Relaxed point defects in AgNa3Y4S4Se4 (Cm)

Each is one defect in a periodic cell, named by the atoms that it adds and removes. Nearby atoms may have rearranged, and its site needn't be the most stable one. Unless it was free, the lattice is the bulk crystal's, which may come from another functional.

Na in place of one Se atom (Ag4Na13S16Se15Y16, charge +2, atomic moments summing to 0.3 μB), loosely relaxed in r2SCAN:
64
Lattice="-4.7317 -8.0865 6.5914 -4.7317 8.0865 6.5914 -9.6103 0 -6.6238" pbc="T T T"
Na -8.364 -1.964 -3.359
Se -13.074 -1.918 -1.776
S -9.838 -3.98 -1.708
S -2.617 0.029 -1.702
S -9.796 0.059 -1.706
S -9.87 4.014 -1.719
Y -10.729 -2.005 -0.099
Na -7.119 0.018 -0.084
Y -10.611 2.064 -0.046
Ag -13.996 -7.989 0.235
S -11.704 -4.025 1.517
Se -8.374 -2.001 1.531
S -11.659 0.061 1.502
Se -8.348 2.071 1.547
S -11.711 4.055 1.496
S -4.513 0.046 1.577
Ag -13.909 0.028 2.398
Y -2.254 -0.023 3.128
Na -5.966 2.061 3.144
Na -13.09 -6.083 3.228
Na -5.975 -6.037 3.238
Y -9.481 -4.021 3.199
Na -5.945 -2.014 3.203
Y -9.482 0.015 3.227
Y -9.487 4.09 3.223
Y -2.362 -4.006 3.255
Na -13 -2.476 3.389
Na -13.003 2.516 3.39
Se -10.653 -6.01 4.868
Se -3.537 -6.021 4.915
S -7.328 -4 4.925
Se -10.641 -2.001 4.867
S -14.549 0.014 4.875
S -7.33 0.044 4.897
Se -10.638 2.059 4.863
S -7.307 4.048 4.915
Se -10.656 6.079 4.859
Na -4.897 0.108 6.166
Y -8.294 -6.051 6.495
Na -4.716 -3.963 6.515
Y -15.491 -2.015 6.503
Y -8.334 -1.995 6.508
Na -11.907 0.018 6.481
Y -15.483 2.068 6.5
Y -8.341 2.057 6.525
Na -4.704 4.049 6.55
Y -8.302 6.108 6.488
Ag -11.468 4.092 6.728
Ag -11.454 -3.969 6.753
Se -13.114 -2.03 8.105
S -16.418 0.016 8.125
S -9.332 0.022 8.123
Se -13.106 2.075 8.106
Se -5.913 6.089 8.129
Se -5.931 -6.02 8.169
S -9.243 -4.032 8.195
Se -5.954 -1.956 8.193
Se -5.947 2.028 8.184
S -9.247 4.081 8.162
Y -7.047 -3.962 9.772
Na -10.715 -1.97 9.841
Y -14.216 0.035 9.802
Y -7.28 0.032 9.888
Se -8.263 -2.058 11.492

Na in place of one Y atom (Ag4Na13S16Se16Y15, charge -2), relaxed in r2SCAN:
64
Lattice="-4.7317 -8.0865 6.5914 -4.7317 8.0865 6.5914 -9.6103 0 -6.6238" pbc="T T T"
Ag -9.312 0.01 -6.392
Na -8.35 -2.015 -3.297
Na -8.354 1.995 -3.295
S -9.843 -4.037 -1.664
Se -13.13 -2.003 -1.675
Se -13.126 2.003 -1.68
S -9.842 4.029 -1.662
S -9.805 -0.001 -1.641
S -2.505 -0.002 -1.513
Y -3.604 -1.98 -0.066
Na -7.152 -0.002 -0.069
Y -3.604 1.979 -0.065
Y -10.746 -6.086 0.008
Y -10.753 -2.038 -0.037
Y -10.756 2.031 -0.034
Ag -14.001 0.007 0.231
Se -8.351 -5.93 1.518
Se -8.351 5.928 1.515
S -11.754 -4.037 1.584
Se -8.431 -2.01 1.616
Se -1.233 -2.017 1.647
S -11.733 -0.004 1.604
S -4.575 -0.001 1.619
Se -8.433 2.007 1.619
Se -1.238 2.012 1.648
S -11.751 4.037 1.583
Y -9.544 -4.089 3.27
Y -16.692 -4.038 3.266
Na -13.124 -2.062 3.32
Na -5.969 -2.018 3.283
Y -9.514 -0.002 3.277
Y -2.369 -0.006 3.283
Na -5.969 2.017 3.281
Na -13.123 2.062 3.319
Y -16.693 4.047 3.266
Y -9.54 4.092 3.27
Se -17.84 -2.017 4.897
Se -10.649 -2 4.909
S -14.524 0.001 4.931
Se -17.838 2.016 4.891
Se -10.648 2.002 4.906
Se -10.71 -5.954 5.007
S -7.345 -4.039 4.965
S -7.349 -0.002 4.956
S -7.342 4.035 4.968
Se -10.707 5.952 5.008
Na -4.736 -4.057 6.582
Y -15.477 -2.004 6.594
Y -8.328 -2.016 6.564
Na -11.939 0.001 6.599
Y -8.332 2.014 6.563
Na -4.737 4.053 6.58
Ag -11.523 -4.029 6.813
Ag -11.535 4.036 6.821
S -16.508 -0.004 8.124
S -9.232 -4.035 8.226
Se -5.952 -2 8.209
S -9.297 -0.002 8.19
Se -5.955 1.997 8.211
S -9.235 4.027 8.227
Na -10.74 -1.958 9.907
Na -14.202 -0.003 9.88
Y -7.109 -0.006 9.879
Na -10.739 1.959 9.907

Ag in place of one S atom (Ag5Na12S15Se16Y16, charge +1), loosely relaxed in r2SCAN:
64
Lattice="-4.7317 -8.0865 6.5914 -4.7317 8.0865 6.5914 -9.6103 0 -6.6238" pbc="T T T"
Ag -7.557 -0.018 -5.171
Y -11.98 -4.049 -3.31
Y -11.974 0.002 -3.309
Y -11.977 4.047 -3.319
S -9.8 -4.026 -1.659
Se -13.114 -2.003 -1.657
Se -13.114 2.008 -1.658
S -9.798 4.02 -1.672
S -9.775 -0.003 -1.63
S -2.61 0.012 -1.637
Na -14.34 -4.038 -0.03
Y -10.763 -2.011 -0.011
Y -3.575 -2.036 0.025
Na -7.177 -0.001 -0.016
Y -10.761 2.01 -0.015
Y -3.579 2.036 0.024
Na -14.336 4.041 -0.029
Ag -6.787 -4.023 0.248
Ag -13.965 0.022 0.215
Se -8.409 -6.067 1.628
S -11.716 -4.058 1.585
Se -8.386 -2.05 1.611
S -11.705 0.001 1.635
S -4.54 0.001 1.605
Se -8.386 2.054 1.611
S -11.709 4.056 1.583
Se -8.4 6.065 1.628
Se -1.19 -2.004 1.659
Se -1.202 2.007 1.65
Na -5.936 -6.057 3.302
Y -9.532 -4.037 3.285
Na -13.113 -2.016 3.275
Na -5.956 -1.984 3.332
Y -16.701 0.002 3.271
Y -9.498 0.005 3.299
Na -13.107 2.024 3.282
Na -5.957 1.99 3.328
Y -9.524 4.046 3.284
Na -5.927 6.054 3.297
Na -13.147 -5.908 3.387
Na -13.143 5.892 3.417
Se -10.661 -6.084 4.92
Se -10.678 -2.037 4.945
Se -10.67 2.049 4.947
Se -10.65 6.076 4.935
S -7.356 -4.048 4.989
Se -17.816 -1.993 4.968
S -14.517 -0.001 4.992
S -7.365 0.001 4.963
Se -17.823 1.998 4.965
S -7.345 4.051 4.99
Ag -5.115 8.05 6.349
Y -15.392 -2.126 6.498
Y -15.406 2.118 6.499
Y -8.311 -1.996 6.588
Na -11.894 0.003 6.578
Y -8.304 2.002 6.587
Ag -11.463 -4.106 6.739
S -9.284 -4.032 8.239
Se -5.955 -2.003 8.236
S -9.292 0.005 8.216
Se -5.951 2.006 8.24
S -9.274 4.044 8.236
Y -14.216 -0.011 9.891

Ag in place of one S atom (Ag5Na12S15Se16Y16, charge +3), loosely relaxed in r2SCAN:
64
Lattice="-4.7317 -8.0865 6.5914 -4.7317 8.0865 6.5914 -9.6103 0 -6.6238" pbc="T T T"
Y -11.971 0.005 -3.302
Y -11.978 4.009 -3.322
S -9.726 -3.893 -1.741
S -9.744 -0.002 -1.652
S -9.724 3.895 -1.741
Se -13.092 -5.974 -1.568
Se -13.093 -1.987 -1.64
S -2.532 -0.001 -1.612
Se -13.093 1.995 -1.639
Se -13.09 5.974 -1.575
Y -10.521 -5.686 -0.127
Y -10.518 5.688 -0.125
Y -3.618 -2.068 0.042
Y -10.738 -1.934 0.006
Na -7.137 0 0.023
Y -10.738 1.936 0
Y -3.611 2.065 0.046
Ag -6.788 -4.01 0.249
Ag -13.985 0.013 0.24
Ag -0.809 -0.005 0.152
Ag -6.731 3.946 0.178
Se -15.533 -6.016 1.645
S -11.699 -4.035 1.596
Se -8.375 -2.048 1.629
S -4.518 -0.001 1.607
Se -8.377 2.052 1.632
S -11.7 4.033 1.593
Se -8.403 -6.068 1.659
S -11.717 0.001 1.672
Se -15.536 6.014 1.653
Se -8.407 6.068 1.661
Na -13.065 -2.086 3.237
Na -13.063 2.097 3.235
Na -13.126 -5.981 3.349
Na -5.926 -6.001 3.32
Y -9.512 -4.013 3.323
Y -2.375 -4.015 3.307
Y -9.491 0 3.331
Y -9.514 4.026 3.326
Na -5.932 5.997 3.317
Na -5.957 -1.958 3.372
Na -5.954 1.961 3.369
Na -13.119 5.979 3.355
Se -10.66 -6.114 4.892
Se -10.66 6.112 4.901
S -7.351 -4.044 5.026
Se -10.701 -2.043 4.98
S -7.369 0.003 5.013
Se -10.699 2.044 4.979
S -7.349 4.041 5.028
S -14.723 0.002 5.279
Ag -17.212 -0.002 6.36
Na -4.756 -3.942 6.619
Y -8.324 -2.001 6.599
Y -8.324 2.003 6.604
Na -4.757 3.946 6.62
Na -11.839 -0.007 6.655
S -9.285 -4.044 8.27
Se -5.964 -1.983 8.299
S -9.31 -0.001 8.262
Se -5.963 1.985 8.297
S -9.287 4.045 8.269
Y -7.14 0.004 9.864
Y -14.014 -0.005 10.023

Ag in place of one S atom (Ag5Na12S15Se16Y16, charge -1), loosely relaxed in r2SCAN:
64
Lattice="-4.7317 -8.0865 6.5914 -4.7317 8.0865 6.5914 -9.6103 0 -6.6238" pbc="T T T"
Ag -6.974 -0.091 -4.614
Se -13.148 -2.01 -1.675
Se -13.138 2.007 -1.676
S -9.853 -4.089 -1.601
S -9.814 -0.011 -1.626
S -9.841 4.061 -1.628
S -2.456 -0.022 -1.539
Na -7.188 0.001 -0.066
Y -10.908 -6.093 -0.034
Y -10.804 -2.047 -0.029
Y -10.788 2.037 -0.034
Y -3.573 2.003 -0.004
Y -10.807 6.079 -0.011
Ag -6.78 -3.988 0.224
Ag -13.978 0.025 0.203
Ag -13.68 -7.731 0.342
S -11.784 -4.041 1.603
Se -8.409 -2.048 1.574
S -11.727 -0.003 1.619
S -4.577 -0.013 1.592
Se -8.415 2.041 1.585
Se -1.272 2.009 1.645
S -11.772 4.043 1.598
Se -1.228 -1.999 1.656
Y -9.55 -4.066 3.238
Y -9.551 4.08 3.248
Y -16.704 -4.031 3.271
Na -13.168 -2.034 3.294
Na -5.966 -2.01 3.281
Y -9.512 0.002 3.25
Y -2.385 -0.007 3.284
Na -13.166 2.019 3.327
Na -5.966 1.997 3.283
Y -16.68 4.043 3.254
Na -5.913 6.012 3.278
Na -13.224 -5.915 3.35
Na -13.213 5.856 3.432
Se -10.633 -6.118 4.86
S -7.369 -4.059 4.942
Se -10.678 -2.037 4.884
S -7.38 -0.01 4.924
Se -10.673 2.039 4.902
S -7.354 4.027 4.947
Se -10.631 6.082 4.92
S -14.587 0.002 4.97
Y -8.328 -2.025 6.543
Na -11.963 0.002 6.496
Na -4.763 -4.075 6.57
Y -8.315 2.008 6.554
Na -4.751 4.076 6.577
Y -8.282 6.062 6.579
Ag -11.477 -4.006 6.775
Se -13.047 -2.118 8.123
S -9.322 -0.014 8.138
Se -13.141 2.061 8.134
S -9.272 -4.06 8.189
Se -5.974 -2.001 8.193
Se -5.949 1.984 8.188
S -9.272 4.031 8.187
Na -10.678 2.058 9.814
Y -13.911 -0.026 9.9
Y -7.154 -0.004 9.862
Se -8.307 2.048 11.394
Se -8.258 -2.02 11.484

Ag in place of one S atom (Ag5Na12S15Se16Y16, charge +2, atomic moments summing to 0.5 μB), loosely relaxed in r2SCAN:
64
Lattice="-4.7317 -8.0865 6.5914 -4.7317 8.0865 6.5914 -9.6103 0 -6.6238" pbc="T T T"
Y -12 -4.058 -3.286
Y -11.987 0.003 -3.296
Y -11.994 4.045 -3.293
S -9.743 -3.936 -1.735
S -9.758 -0.005 -1.663
S -9.745 3.937 -1.737
Se -13.103 -2.007 -1.634
S -2.63 0.006 -1.639
Se -13.105 2.009 -1.632
Se -13.057 -6.1 -1.523
Se -13.056 6.096 -1.532
Y -10.512 -5.826 -0.139
Y -10.509 5.822 -0.137
Na -14.341 -4.003 0.004
Y -3.648 -2.064 0.034
Y -10.73 -1.972 -0.009
Na -7.166 0.001 -0.004
Y -10.728 1.968 -0.016
Y -3.645 2.062 0.039
Na -14.326 4.006 0.017
Ag -0.844 -0.006 0.101
Ag -6.755 -3.975 0.204
Ag -13.976 0.013 0.238
S -11.676 -4.054 1.569
Se -8.366 -2.05 1.624
S -11.693 0 1.648
S -4.55 -0.003 1.611
Se -8.367 2.052 1.626
S -11.672 4.048 1.568
Se -8.375 -6.072 1.661
Se -1.242 -2.072 1.683
Se -1.242 2.068 1.676
Se -8.376 6.07 1.657
Na -13.13 -5.99 3.273
Na -5.924 -6.047 3.345
Y -9.517 -4.021 3.304
Na -13.075 -2.052 3.251
Y -16.68 0.004 3.304
Y -9.488 -0.001 3.32
Na -13.077 2.053 3.256
Y -9.514 4.031 3.306
Na -13.125 5.987 3.271
Na -5.931 6.044 3.347
Na -5.967 -1.977 3.373
Na -5.962 1.987 3.368
Se -10.694 -6.093 4.888
Se -10.694 6.091 4.894
S -7.355 -4.06 5.023
Se -10.681 -2.04 4.964
S -7.361 0.002 5.004
Se -10.676 2.045 4.964
S -7.352 4.055 5.027
S -14.506 -0.004 5.061
Y -8.314 -1.997 6.608
Na -11.852 0.001 6.603
Y -8.312 1.996 6.616
Ag -11.465 -4.115 6.756
Ag -17.223 -0.006 6.932
S -9.299 -4.027 8.28
Se -5.96 -2.003 8.283
S -9.277 -0.004 8.264
Se -5.956 2 8.28
S -9.296 4.032 8.278
Y -14.13 -0.007 9.954

Ag in place of one Se atom (Ag5Na12S16Se15Y16, charge +1), loosely relaxed in r2SCAN:
64
Lattice="-4.7317 -8.0865 6.5914 -4.7317 8.0865 6.5914 -9.6103 0 -6.6238" pbc="T T T"
Y -11.9 -0.042 -3.417
Y -11.962 -4.037 -3.325
Y -11.969 4.042 -3.326
S -9.82 -4.03 -1.677
Se -13.116 -1.937 -1.689
S -9.804 0.023 -1.657
S -9.846 4.023 -1.67
S -2.644 0.005 -1.647
Y -10.744 -2.025 -0.05
Na -7.157 0.003 -0.022
Y -10.652 2.04 -0.009
Na -14.329 4.131 -0.007
Ag -13.972 -7.995 0.237
Ag -6.788 -4.03 0.248
Ag -14.043 -0.154 0.488
Se -8.398 -6.039 1.59
S -11.732 -4.035 1.564
Se -8.394 -2.034 1.592
S -11.685 0.027 1.591
S -4.54 0.015 1.618
Se -1.229 2.02 1.622
Se -8.385 2.058 1.606
S -11.74 4.023 1.557
Se -8.401 6.036 1.588
Na -6.03 2.025 3.191
Na -13.115 -6.028 3.278
Y -9.534 -4.041 3.254
Na -13.119 -2.067 3.305
Na -5.967 -1.987 3.307
Y -9.504 -0.002 3.29
Na -13.122 2.059 3.303
Y -9.546 4.062 3.28
Na -13.11 6.04 3.282
Se -10.68 -6.04 4.925
Se -17.849 -2.021 4.892
Se -10.681 -2.025 4.916
S -14.528 -0.007 4.932
S -7.346 0.012 4.945
Se -17.849 2.009 4.89
Se -10.674 2.04 4.923
Se -10.686 6.062 4.926
S -7.355 -4.038 4.96
S -7.343 4.044 4.954
Ag -3.743 1.744 5.169
Y -8.316 -6.07 6.55
Na -4.726 -4.036 6.549
Y -15.492 -2.029 6.544
Y -8.335 -2.012 6.544
Y -15.483 2.036 6.535
Y -8.329 6.077 6.543
Na -11.91 0.005 6.562
Y -8.322 2.017 6.553
Ag -11.482 -3.969 6.798
S -9.264 -4.053 8.238
Se -5.978 -2.059 8.227
S -16.439 0.001 8.185
S -9.277 -0.001 8.177
Se -5.915 2.001 8.156
S -9.252 4.048 8.212
Se -5.945 6.081 8.181
Na -10.706 -1.979 9.899
Y -14.246 0.007 9.861
Y -7.097 0.01 9.868
Na -10.694 2 9.883

Ag in place of one Se atom (Ag5Na12S16Se15Y16, charge +3), loosely relaxed in r2SCAN:
64
Lattice="-4.7317 -8.0865 6.5914 -4.7317 8.0865 6.5914 -9.6103 0 -6.6238" pbc="T T T"
Se -13.039 -1.885 -1.753
S -9.838 -3.973 -1.715
S -2.623 0.031 -1.685
S -9.828 0.102 -1.716
S -9.914 3.988 -1.743
Y -10.682 -2.001 -0.08
Na -7.068 0.029 -0.066
Na -14.319 4.073 -0.058
Y -10.464 2.075 0.039
Ag -13.993 -7.905 0.295
Ag -6.813 -4.003 0.266
S -11.699 -4.011 1.515
Se -8.357 -1.986 1.55
S -11.584 0.077 1.513
S -11.688 4.032 1.481
S -4.492 0.045 1.614
Se -8.273 2.069 1.605
Ag -13.912 0.127 2.052
Y -2.194 -0.102 3.053
Na -13.074 -6.049 3.223
Y -9.486 -4.023 3.2
Na -5.936 -2.042 3.179
Na -5.974 2.025 3.195
Y -9.476 4.107 3.242
Na -13.068 6.117 3.229
Na -5.986 -6.058 3.265
Y -9.5 0.013 3.257
Na -13.037 -2.368 3.377
Na -13.01 2.478 3.398
S -14.535 0.018 4.797
Se -10.656 -6.002 4.879
Se -3.546 -6.027 4.939
S -7.334 -3.985 4.947
Se -10.67 -2.01 4.873
S -7.361 0.075 4.907
Se -10.641 2.081 4.87
S -7.293 4.052 4.93
Se -10.656 6.073 4.874
Ag -5.23 -0.444 5.987
Y -8.303 -6.052 6.499
Na -4.69 -3.975 6.53
Y -15.477 -2.004 6.487
Y -8.391 -1.999 6.511
Na -11.913 0.044 6.475
Y -15.463 2.062 6.495
Y -8.367 2.081 6.546
Y -8.308 6.104 6.481
Ag -11.452 -3.922 6.796
Se -13.113 -2.022 8.104
S -16.413 0.01 8.117
S -9.318 0.022 8.131
Se -13.107 2.069 8.116
Se -5.884 6.049 8.113
Se -5.959 -6.003 8.215
S -9.246 -4.047 8.231
Se -5.944 -1.937 8.159
Se -5.976 2.063 8.161
S -9.254 4.096 8.177
Y -7.006 -3.85 9.696
Y -14.225 0.035 9.817
Na -10.715 -1.949 9.863
Y -7.256 0.065 9.895
Y -7.101 4.055 9.856
Se -8.248 -2.063 11.475

Ag in place of one Se atom (Ag5Na12S16Se15Y16, charge -1), relaxed in r2SCAN:
64
Lattice="-4.7317 -8.0865 6.5914 -4.7317 8.0865 6.5914 -9.6103 0 -6.6238" pbc="T T T"
Na -8.436 -2.03 -3.263
Na -8.433 2.016 -3.26
S -9.8 -4.057 -1.628
S -9.825 -0.016 -1.614
S -2.656 -0.005 -1.626
S -9.842 4 -1.633
Ag -13.383 0.088 -0.222
Y -10.769 6.029 -0.052
Y -10.827 -2.04 -0.011
Y -3.597 -2 0.009
Na -7.218 -0.005 -0.04
Y -10.887 1.953 -0.009
Y -3.592 2.014 0.007
Na -14.362 4.22 0.075
Ag -13.95 -8.002 0.208
Se -8.395 -6.056 1.613
S -11.748 -4.089 1.611
Se -8.402 -2.076 1.594
S -4.622 0.015 1.631
Se -8.459 2.061 1.558
S -11.789 4.04 1.59
Se -8.407 6.029 1.61
Se -1.274 -1.904 1.673
Se -1.259 1.937 1.666
S -11.678 -0.114 1.791
Y -16.599 -3.935 3.157
Na -6.065 2.058 3.16
Y -16.642 4.041 3.238
Y -9.545 -4.057 3.283
Na -13.117 -2.063 3.325
Na -5.965 -2.023 3.306
Y -9.477 0.007 3.268
Na -13.131 1.998 3.289
Y -9.566 4.034 3.269
Y -2.501 0.001 3.452
Se -10.682 -6.068 4.938
Se -3.552 -2.231 4.948
Se -17.833 -1.977 4.899
Se -10.646 -2.039 4.946
S -7.345 0.021 4.93
Se -17.826 1.977 4.898
Se -10.665 2.036 4.944
Ag -3.7 2.253 4.884
Se -10.683 6.056 4.93
S -7.349 -4.068 4.963
S -14.512 -0.016 4.963
S -7.354 4.067 4.956
Na -4.754 -4.147 6.615
Y -8.269 -1.989 6.557
Na -11.901 -0.006 6.568
Y -15.491 2.014 6.556
Y -8.28 2.015 6.564
Ag -11.518 -4.017 6.771
Ag -11.526 4.049 6.821
Se -5.892 -1.926 8.14
S -9.267 -4.011 8.175
S -16.438 -0.025 8.213
S -9.283 0.009 8.176
Se -5.93 2.018 8.178
S -9.263 4.035 8.206
Y -7.062 0.012 9.834
Na -10.663 -2.015 9.896
Y -14.247 -0.002 9.871
Na -10.675 1.999 9.899

Ag in place of one Se atom (Ag5Na12S16Se15Y16, charge +2, atomic moments summing to 0.4 μB), relaxed in r2SCAN:
64
Lattice="-4.7317 -8.0865 6.5914 -4.7317 8.0865 6.5914 -9.6103 0 -6.6238" pbc="T T T"
Se -13.137 -6.021 -1.703
S -9.821 -3.977 -1.716
Se -13.046 -1.921 -1.732
S -2.612 0.039 -1.687
S -9.788 0.065 -1.705
S -9.843 4.029 -1.723
Y -10.676 -2.006 -0.083
Na -7.085 0.038 -0.074
Y -10.606 2.072 -0.045
Ag -6.804 -3.998 0.248
Ag -13.977 -7.924 0.279
S -11.688 -4.02 1.515
Se -8.348 -1.989 1.548
S -11.594 0.052 1.525
S -11.703 4.06 1.494
S -4.517 0.048 1.59
Se -8.335 2.079 1.556
Ag -13.942 0.087 2.011
Na -13.086 -6.044 3.234
Y -9.48 -4.015 3.203
Na -5.926 -2.027 3.182
Y -9.488 0.029 3.233
Y -2.275 0.006 3.165
Na -5.942 2.037 3.214
Y -9.478 4.103 3.215
Na -13.081 6.129 3.219
Na -5.97 -6.053 3.262
Na -13.031 -2.36 3.367
Na -13.017 2.444 3.384
S -14.523 0.021 4.802
Se -10.647 -6.001 4.87
S -7.324 -3.99 4.936
Se -17.859 -2.047 4.877
Se -10.65 -2.003 4.871
S -7.362 0.07 4.906
Se -10.637 2.083 4.867
S -7.305 4.061 4.924
Se -10.651 6.075 4.871
Ag -5.21 -0.393 5.979
Y -8.297 -6.047 6.507
Na -4.696 -3.983 6.54
Y -15.466 -2.002 6.487
Y -8.361 -2.011 6.53
Na -11.901 0.041 6.465
Y -15.461 2.061 6.483
Y -8.348 2.083 6.541
Na -4.702 4.044 6.55
Y -8.293 6.118 6.495
Ag -11.473 -3.936 6.792
Se -13.102 -2.009 8.108
S -16.401 0.022 8.121
S -9.314 0.025 8.126
Se -13.101 2.071 8.116
Se -5.919 6.11 8.15
Se -5.937 -6.019 8.177
S -9.252 -4.039 8.212
Se -5.964 -1.99 8.199
Se -5.978 2.062 8.173
S -9.25 4.096 8.174
Y -7.057 -3.983 9.808
Y -14.218 0.031 9.821
Y -7.082 4.083 9.847
Na -10.703 -1.958 9.866
Y -7.245 0.039 9.891

Ag in place of one Se atom (Ag5Na12S16Se15Y16, charge -2, atomic moments summing to 0.5 μB), loosely relaxed in r2SCAN:
64
Lattice="-4.7317 -8.0865 6.5914 -4.7317 8.0865 6.5914 -9.6103 0 -6.6238" pbc="T T T"
Na -8.429 -2.034 -3.263
Na -8.445 2.013 -3.258
S -9.802 -4.052 -1.631
S -9.787 -0.042 -1.604
S -2.655 -0.002 -1.628
S -9.812 4.029 -1.62
Ag -13.394 0.07 -0.233
Y -10.825 -2.023 -0.012
Y -3.602 -1.99 0.01
Na -7.226 -0.004 -0.049
Y -10.891 1.958 -0.039
Y -3.593 2.013 0.02
Y -10.774 6.032 -0.045
Ag -6.782 4.003 0.209
Se -8.386 -6.054 1.618
S -11.743 -4.085 1.607
Se -8.398 -2.068 1.595
S -4.621 0.025 1.634
Se -1.249 1.937 1.637
Se -8.443 2.06 1.558
S -11.786 4.046 1.582
Se -8.4 6.035 1.607
Se -1.253 -1.91 1.668
S -11.677 -0.089 1.794
Y -16.589 -3.973 3.179
Na -6.059 2.066 3.198
Y -16.638 4.037 3.231
Na -5.938 -6.085 3.331
Y -9.545 -4.045 3.28
Na -13.109 -2.056 3.322
Na -5.971 -1.999 3.31
Y -9.473 0.003 3.268
Na -13.135 2.006 3.264
Y -9.572 4.049 3.267
Na -5.937 6.063 3.305
Y -9.511 8.068 3.282
Y -2.483 0.026 3.451
Se -10.677 -6.067 4.924
Se -3.555 -2.227 4.935
Se -17.834 -1.974 4.886
Se -10.652 -2.045 4.95
S -7.359 0.034 4.943
Se -17.823 1.98 4.912
Se -10.679 2.037 4.928
Ag -3.679 2.241 4.885
Se -10.697 6.059 4.939
S -7.35 -4.064 4.964
S -14.509 -0.011 4.957
S -7.363 4.065 4.965
Na -11.919 -0.008 6.549
Na -4.756 -4.138 6.61
Y -8.273 -1.981 6.561
Y -15.488 2.018 6.554
Y -8.307 2.024 6.576
Na -4.783 4.199 6.654
Ag -18.679 0.021 6.804
Ag -11.528 3.995 6.826
S -9.259 -3.997 8.178
Se -5.891 -1.933 8.15
S -16.431 -0.009 8.212
S -9.298 0.015 8.181
Se -5.949 2.016 8.173
S -9.277 4.055 8.213
Y -7.068 0.018 9.836

Ag in place of one Y atom (Ag5Na12S16Se16Y15, charge -2), loosely relaxed in r2SCAN:
64
Lattice="-4.7317 -8.0865 6.5914 -4.7317 8.0865 6.5914 -9.6103 0 -6.6238" pbc="T T T"
Ag -9.206 0.019 -6.317
Na -8.352 -1.993 -3.311
Na -8.345 1.973 -3.304
Y -11.959 4.033 -3.326
S -9.843 -4.035 -1.663
Se -13.128 -2.005 -1.686
Se -13.136 2.003 -1.68
S -9.842 4.036 -1.662
S -9.826 -0.008 -1.643
S -2.551 -0.001 -1.565
Y -3.63 -1.98 -0.089
Na -7.177 0 -0.075
Y -3.626 1.977 -0.079
Y -10.756 -2.047 -0.028
Y -10.761 2.039 -0.037
Y -10.734 6.082 0.018
Ag -14.003 0.004 0.229
Se -8.344 -5.937 1.526
Se -8.339 5.934 1.522
S -11.76 -4.053 1.585
Se -8.437 -2.017 1.616
Se -1.246 -2.004 1.63
S -11.735 -0.001 1.6
S -4.588 -0.006 1.602
Se -8.444 2.013 1.621
Se -1.241 2.001 1.622
S -11.758 4.04 1.584
Y -9.552 -4.104 3.27
Na -13.119 -2.066 3.321
Na -5.978 -2.022 3.275
Y -9.515 -0.005 3.275
Y -2.383 0.008 3.267
Na -5.974 2.021 3.268
Na -13.125 2.061 3.325
Y -16.691 4.036 3.262
Y -9.551 4.113 3.268
Se -17.833 -2.007 4.905
Se -10.65 -1.999 4.911
S -14.521 -0.006 4.939
Se -17.842 2.009 4.906
Se -10.648 2.003 4.908
Se -10.741 -5.949 5.012
S -7.35 -4.052 4.957
S -7.349 0.001 4.956
S -7.35 4.041 4.959
Se -10.739 5.956 5.007
Na -4.742 -4.058 6.576
Y -8.329 -2.024 6.551
Na -11.935 0.001 6.622
Y -15.469 1.994 6.604
Y -8.331 2.019 6.562
Na -4.744 4.06 6.576
Ag -11.537 -4.016 6.797
Ag -11.546 4.032 6.805
S -9.231 -4.036 8.222
Se -5.958 -2.001 8.215
S -16.425 -0.003 8.195
S -9.284 -0.007 8.185
Se -5.951 1.996 8.204
S -9.236 4.031 8.226
Na -10.757 -1.943 9.903
Ag -14.063 -0.001 9.946
Y -7.102 0.009 9.886
Na -10.75 1.941 9.901

Ag in place of one Y atom (Ag5Na12S16Se16Y15, charge -1, atomic moments summing to 0.8 μB), loosely relaxed in r2SCAN:
64
Lattice="-4.7317 -8.0865 6.5914 -4.7317 8.0865 6.5914 -9.6103 0 -6.6238" pbc="T T T"
Na -8.359 -2.007 -3.308
Na -8.363 2.004 -3.302
Y -11.962 4.034 -3.33
S -9.826 -4.038 -1.662
Se -13.122 -2.008 -1.682
S -2.698 -0.004 -1.672
Se -13.127 2.005 -1.675
S -9.828 4.036 -1.665
S -9.813 -0.007 -1.642
Y -3.614 -1.989 -0.069
Na -7.174 -0.001 -0.06
Y -3.627 1.987 -0.064
Y -10.76 -2.041 -0.032
Y -10.758 2.037 -0.039
Ag -6.975 -4.057 0.143
Ag -13.975 0.013 0.232
Ag -13.882 -8.067 0.29
Se -8.314 5.946 1.527
Se -8.331 -5.965 1.552
S -11.738 -4.054 1.583
Se -8.413 -2.042 1.611
Se -1.234 -1.995 1.618
S -11.716 -0.003 1.609
S -4.574 -0.005 1.605
Se -8.425 2.014 1.624
Se -1.233 1.991 1.607
S -11.733 4.046 1.584
Y -9.546 -4.097 3.284
Na -13.124 -2.064 3.309
Na -5.962 -2.022 3.285
Y -16.701 0.008 3.263
Y -9.515 -0.005 3.287
Y -2.378 0.008 3.273
Na -5.958 2.022 3.28
Na -13.126 2.062 3.311
Y -16.698 4.037 3.258
Y -9.523 4.106 3.261
Ag -9.499 8.064 3.321
Se -17.826 -1.999 4.926
Se -10.659 -2.013 4.917
S -14.509 -0.003 4.944
Se -17.836 2 4.929
Se -10.66 2.038 4.923
Se -10.754 -5.943 5.024
S -7.346 -4.051 4.966
S -7.364 0.003 4.952
S -7.338 4.043 4.965
Se -10.741 5.95 5.014
Na -4.737 -4.051 6.582
Y -15.44 -2.014 6.598
Y -8.322 -2.02 6.561
Na -11.905 0.001 6.604
Y -15.453 2.004 6.594
Y -8.315 2.021 6.572
Na -4.735 4.055 6.581
Ag -11.655 -4.035 6.746
S -9.245 -4.036 8.22
Se -5.954 -2.002 8.217
S -16.358 0 8.248
S -9.273 -0.002 8.193
Se -5.947 2.001 8.211
S -9.256 4.038 8.215
Na -10.724 -1.957 9.905
Na -10.722 1.954 9.911
